Relaxed structures: amorphous Ta72Hf20Ti8 oxide

A learned potential made each cell by melting and quenching, and DFT then relaxed it at 0 K.

A cell of the glass, with its volume free (Hf6O73Ta22Ti3), relaxed in r2SCAN+rVV10:
104
Lattice="11.031 0 0 0 11.031 0 0 0 11.031" pbc="T T T"
O 4.189 4.53 0.03
O 9.958 0.544 0.074
O 7.472 0.215 0.243
O 7.044 5.514 0.338
O 2.118 7.409 0.276
Hf 4.017 8.431 0.534
Ta 9.098 9.914 0.465
O 4.594 0.874 0.587
O 9.666 5.831 0.559
O 7.893 7.841 0.569
O 2.53 9.937 0.635
O 10.709 9.104 1.05
Hf 2.704 0.823 1.158
Ta 6.236 1.451 1.319
Ta 5.52 4.845 1.331
O 5.668 9.182 1.294
O 7.981 2.434 1.44
Ti 1.354 4.184 1.704
Ta 8.323 6.402 1.832
Ti 1.286 9.261 1.93
O 5.46 3.105 2.039
O 2.117 2.583 2.196
O 8.444 9.862 2.23
O 3.206 8.363 2.438
O 2.319 5.433 2.523
O 4.742 6.057 2.535
O 1.281 10.901 2.535
O 10.895 4.315 2.693
O 6.225 0.355 2.849
O 7.205 5.117 2.775
Ta 6.698 9.371 2.881
O 3.588 0.733 3.232
O 9.585 6.859 3.156
O 7.043 7.503 3.152
O 0.971 7.763 3.233
Ta 2.766 6.928 3.562
O 0.209 1.968 3.823
O 5.148 9.413 4.011
Ta 2.132 1.737 4.164
O 8.451 2.98 4.157
Ta 10.24 3.453 4.326
Hf 6.081 6.071 4.326
Ta 4.97 0.187 4.65
Ta 10.764 7.084 4.694
O 7.697 9.845 4.662
O 5.626 4.098 4.819
O 2.401 3.43 4.927
O 4.173 6.679 4.908
O 10.421 8.985 4.9
O 6.522 1.227 5.057
O 9.974 5.293 5.144
O 1.54 6.361 5.153
O 1.421 0.314 5.306
O 2.588 8.653 5.291
Ta 6.976 2.968 5.437
O 3.749 1.498 5.504
O 7.32 6.131 5.832
Ta 9.041 10.071 5.876
O 10.777 3.044 6.116
Ta 1.482 9.802 6.341
O 4.915 10.447 6.339
O 9.095 0.896 6.416
Hf 3.736 3.266 6.574
O 8.228 3.63 6.731
Ta 3.134 7.024 6.673
O 10.172 7.146 6.691
O 5.796 2.644 7.032
O 3.912 5.239 7.007
Hf 8.843 5.604 6.987
O 8.408 9.016 7.226
O 10.737 9.823 7.178
O 4.447 8.059 7.306
O 1.621 8.018 7.465
Ta 9.803 2.303 7.573
O 2.271 2.652 7.711
O 2.447 10.572 7.733
Hf 4.805 9.946 8.233
O 0.115 1.385 8.43
O 10.027 4.357 8.356
Ta 9.989 8.387 8.398
O 6.444 0.15 8.451
Ti 2.033 1.228 8.735
O 8.502 6.753 8.74
Ta 5.786 1.83 8.812
O 4.426 3.475 8.78
O 6.121 5.752 8.761
O 2.794 6.342 8.787
O 4.127 0.877 8.882
O 8.318 2.047 8.854
Ta 4.369 5.286 9.255
O 0.021 6.79 9.29
O 6.179 8.691 9.26
O 0.417 9.218 9.457
Ta 1.787 7.938 9.563
O 3.473 8.944 9.602
O 8.883 9.139 9.736
Ta 6.933 7.186 9.91
Ta 10.561 5.039 10.137
O 1.976 1.545 10.49
O 6.491 2.46 10.484
O 9.89 3.332 10.729
O 5 6.845 10.698
Ta 8.656 1.916 10.789
O 1.169 4.628 10.919

A cell of the glass, with its volume free (Hf6O71Ta22Ti2), relaxed in r2SCAN+rVV10:
101
Lattice="11.4971 0 0 0 11.4971 0 0 0 11.4971" pbc="T T T"
O 7.769 0.542 0.031
O 1.716 10.428 0.248
O 8.74 3.543 0.345
Ta 2.746 8.887 0.279
O 6.631 8.629 0.481
Ta 0.005 11.374 0.511
Ta 8.097 5.376 0.647
Hf 8.798 8.609 0.734
O 10.483 9.855 0.78
O 10.298 1.586 0.975
O 5.65 11.333 0.973
O 4.542 3.701 1.062
O 1.488 7.795 1.065
Ta 0.346 6.149 1.22
O 10.999 4.509 1.581
O 3.974 8.786 1.696
O 10.294 7.256 1.818
O 7.728 7.063 1.957
O 8.123 10.149 2.047
Ta 7.165 0.223 2.069
O 1.937 5.487 2.129
Hf 5.65 7.811 2.115
O 0.568 0.193 2.31
O 2.413 2.797 2.318
O 4.723 6.065 2.285
Hf 9.699 3.091 2.369
O 8.114 1.799 2.546
Ta 3.53 4.599 2.451
O 8.647 4.874 2.461
Ta 1.626 1.428 3.204
Ta 9.128 6.758 3.413
O 3.138 0.316 3.495
O 11.349 2.486 3.521
O 6.015 0.104 3.637
O 6.004 8.496 3.872
O 3.688 4.314 4.268
O 10.745 6.185 4.264
O 9.012 8.402 4.258
O 7.896 5.899 4.615
Ta 4.5 11.132 4.656
O 9.524 3.593 4.765
O 3.803 9.421 4.889
O 1.431 1.616 5.159
Ta 11.397 3.13 5.391
O 1.726 6.441 5.445
O 4.614 6.565 5.478
Ta 5.286 8.335 5.706
O 1.668 3.886 5.883
O 3.94 0.921 5.982
Ta 8.734 4.933 5.983
Ta 3.257 5.38 5.997
O 11.011 8.594 6.047
Ta 11.451 6.733 6.071
O 5.701 10.459 6.144
Ta 8.827 8.756 6.222
O 8.25 10.558 6.182
O 7.093 8.058 6.289
O 7.016 4.269 6.421
Ta 2.798 2.322 6.479
O 10.892 4.782 6.463
O 9.405 6.69 6.578
O 4.037 3.647 6.769
O 10.918 2.25 6.915
O 6.503 1.663 7.336
Ta 6.946 11.327 7.441
O 4.642 8.344 7.502
O 10.844 10.691 7.639
O 2.125 9.805 7.675
O 3.044 5.86 7.775
Ti 0.469 9.248 7.797
O 8.893 4.139 7.948
O 0.611 7.173 7.868
O 1.965 1.953 8.109
Ta 7.023 3.349 8.137
O 9.008 8.807 8.112
Ti 10.778 3.608 8.309
O 8.395 0.087 8.617
O 0.746 4.478 8.781
Hf 3.772 9.476 8.81
O 5.909 10.519 8.842
O 5.737 4.314 9.058
Ta 9.764 10.225 9.191
Hf 1.765 6.185 9.313
O 3.385 11.439 9.426
O 11.347 9.211 9.573
O 7.701 2.522 9.68
O 10.377 2.642 9.709
Ta 2.577 1.483 9.843
O 2.549 8.097 9.912
O 3.966 2.662 10.222
O 10.295 0.217 10.424
O 8.38 9.625 10.537
O 3.366 5.485 10.566
O 4.471 9.431 10.718
Ta 4.759 4.349 10.784
Ta 9.077 1.798 10.875
O 0.484 6.023 10.907
Hf 6.349 10.289 10.913
O 1.209 1.296 11.044
O 8.898 6.695 11.167
O 6.359 5.294 11.484

A cell of the glass, with its volume free (Hf6O73Ta22Ti3), relaxed in r2SCAN+rVV10:
104
Lattice="11.185 0 0 0 11.185 0 0 0 11.185" pbc="T T T"
O 10.983 4.117 0.178
Ta 9.185 4.956 0.367
O 4.751 6.043 0.42
O 4.69 0.794 0.713
O 10.541 9.546 0.698
Hf 0.645 11.066 0.719
O 10.017 6.743 0.91
O 1.138 1.983 1.025
Ta 6.574 1.455 1.408
O 7.637 5.499 1.385
Ta 7.107 8.864 1.447
O 7.211 10.719 1.429
O 3.501 9.453 1.466
O 6.049 3.359 1.697
O 3.276 3.458 1.834
Hf 4.585 4.871 1.968
O 8.054 2.156 2.351
O 9.478 4.46 2.376
O 1.059 4.869 2.424
O 5.736 8.105 2.492
O 8.47 8.207 2.538
Ta 1.565 3.084 2.552
O 1.263 10.937 2.609
O 3.323 6.333 2.751
Ti 9.313 6.507 2.794
O 5.572 0.961 3.034
Ta 7.604 4.02 2.967
Hf 3.805 8.292 3.039
O 1.715 8.323 3.172
O 5.932 5.215 3.373
Ti 1.361 6.414 3.363
O 10.775 6.834 3.717
O 0.213 2.521 3.834
O 8.188 5.742 4.048
O 10.294 9.658 4.142
O 2.641 2.642 4.186
Ta 0.954 9.947 4.201
O 7.393 10.423 4.222
O 4.224 9.828 4.356
Ta 5.698 11.089 4.546
O 7.3 3.352 4.787
O 1.864 5.79 4.947
Hf 6.436 6.417 4.936
O 4.496 7.233 5.171
O 0.997 0.385 5.254
O 7.563 8.002 5.327
Ta 8.776 9.424 5.307
Ta 1.275 2.252 5.421
O 4.783 4.446 5.523
O 1.977 9.118 5.561
O 5.539 1.357 5.77
Ta 3.357 5.54 6.087
O 11.01 3.295 6.268
O 5.67 10.1 6.403
Hf 6.26 3.312 6.464
O 2.325 3.881 6.544
Hf 3.763 8.961 6.489
O 8.55 10.871 6.508
O 6.721 5.489 6.641
O 10.007 8.914 6.73
O 3.491 11.007 6.994
O 2.928 7.14 7.11
O 9.302 5.314 7.21
O 1.917 1.697 7.344
Ta 5.426 0.356 7.679
Ta 10.865 4.427 7.698
O 0.622 6.121 7.681
O 6.892 1.634 7.754
O 4.529 2.286 7.83
O 3.912 4.997 7.945
Ta 9.745 10.39 8.013
O 7.709 7.731 8.079
O 0.365 10.927 8.214
Ta 2.973 3.2 8.341
Ta 7.8 5.85 8.299
O 4.934 8.397 8.278
O 2.291 9.239 8.26
O 7.286 3.865 8.374
Ta 2.226 0.08 8.484
Ta 1.574 7.481 8.612
O 9.05 0.816 8.79
O 6.679 10.414 8.751
O 10.076 3.128 8.969
O 1.19 3.975 9.01
Ta 6.474 8.645 9.245
Ta 8.016 2.256 9.327
O 4.207 11.158 9.266
O 6.128 6.206 9.368
O 9.263 9.345 9.438
O 2.16 1.797 9.684
Ta 4.351 5.659 9.838
O 9.003 5.87 9.814
O 2.765 6.739 9.838
O 0.209 7.876 9.821
O 3.84 3.884 10.089
Ta 0.402 2.669 10.366
O 10.734 1.019 10.644
O 6.908 1.459 10.638
O 2.113 10.597 10.606
O 8.39 3.423 10.852
Ti 9.901 8.238 10.873
O 7.789 8.155 10.993
O 5.52 9.195 10.964
Ta 4.059 10.467 11.176

A cell of the glass, with its volume free (Hf6O68Ta20Ti3), relaxed in r2SCAN+rVV10:
97
Lattice="10.9359 0 0 0 10.9359 0 0 0 10.9359" pbc="T T T"
O 4.339 0.943 0.106
Ta 6.533 3.66 0.18
O 8.445 4.126 0.437
O 6.052 10.036 0.561
Hf 3.809 5.53 0.744
O 1.409 0.872 0.925
O 1.835 6.445 0.9
O 8.547 0.39 0.995
O 9.354 6.362 0.986
O 5.97 5.308 1.063
Ti 7.948 9.681 1.111
O 6.495 2.165 1.197
Hf 5.319 0.658 2.015
O 4.427 7.039 1.951
O 7.187 7.907 1.975
Ta 9.235 4.832 2.1
O 3.196 4.372 2.251
O 1.412 9.214 2.378
O 9.334 2.859 2.483
Ta 1.305 7.332 2.5
O 3.56 10.798 2.537
Ta 6.136 6.614 2.624
Ta 1.736 0.144 2.686
O 9.128 9.634 2.685
O 10.759 0.877 2.903
O 0.043 4.588 2.859
O 6.867 10.78 2.882
Hf 8.601 0.915 3
O 10.48 7.27 3.01
O 7.701 5.202 3.134
O 1.893 2.379 3.161
O 4.666 2.121 3.28
Ta 0.097 2.739 3.593
Ta 3.645 3.538 3.831
O 7.325 2.313 3.92
O 5.302 4.657 4.018
O 2.141 6.76 4.015
Ta 9.46 8.565 4.223
O 5.861 7.334 4.384
O 1.726 0.265 4.616
Ta 6.891 3.791 4.899
O 9.718 1.64 4.958
O 8.74 6.998 4.957
O 10.931 9.215 5.117
O 8.164 9.614 5.207
O 0.535 3.466 5.343
O 2.724 4.733 5.339
O 3.196 2.326 5.529
O 8.774 4.048 5.461
O 2.526 8.475 5.7
Ti 1.532 10 5.887
Ta 1.989 6.524 6.043
O 5.847 2.91 6.141
O 0.171 6.439 6.057
Ta 5.84 6.954 6.187
O 6.261 0.281 6.32
O 6.929 5.409 6.365
Ta 9.874 2.761 6.499
Hf 4.65 1.364 6.7
O 4.079 6.658 6.727
O 5.362 8.826 6.745
Ta 2.076 3.431 6.756
Hf 9.002 6.241 6.776
O 3.338 10.555 6.818
Ta 7.277 9.758 6.907
O 7.43 7.741 7.094
Ti 3.612 8.786 7.391
O 0.668 2.355 7.508
O 9.868 4.513 7.609
O 0.774 10.053 7.587
O 1.802 5.102 7.663
O 8.965 10.183 7.723
O 3.55 2.916 7.922
O 2.053 7.605 7.867
O 8.904 2.281 8.002
O 9.775 7.621 8.104
O 5 1.092 8.693
Ta 10.393 9.47 8.715
O 6.67 9.969 8.818
O 8.277 5.797 9.165
O 3.99 9.161 9.21
O 2.279 0.872 9.253
Ta 9.081 3.86 9.283
O 7.164 3.375 9.382
Hf 1.577 6.386 9.407
Ta 3.578 2.25 9.776
O 3.433 6.035 9.841
Ta 5.218 10.422 9.821
O 10.726 5.419 9.854
O 10.593 10.89 9.932
O 0.303 8.018 9.991
Ta 9.484 6.957 10.109
Ta 0.775 1.467 10.239
O 10.289 2.753 10.208
O 2.026 3.107 10.394
O 4.62 3.693 10.644
O 8.731 8.72 10.558
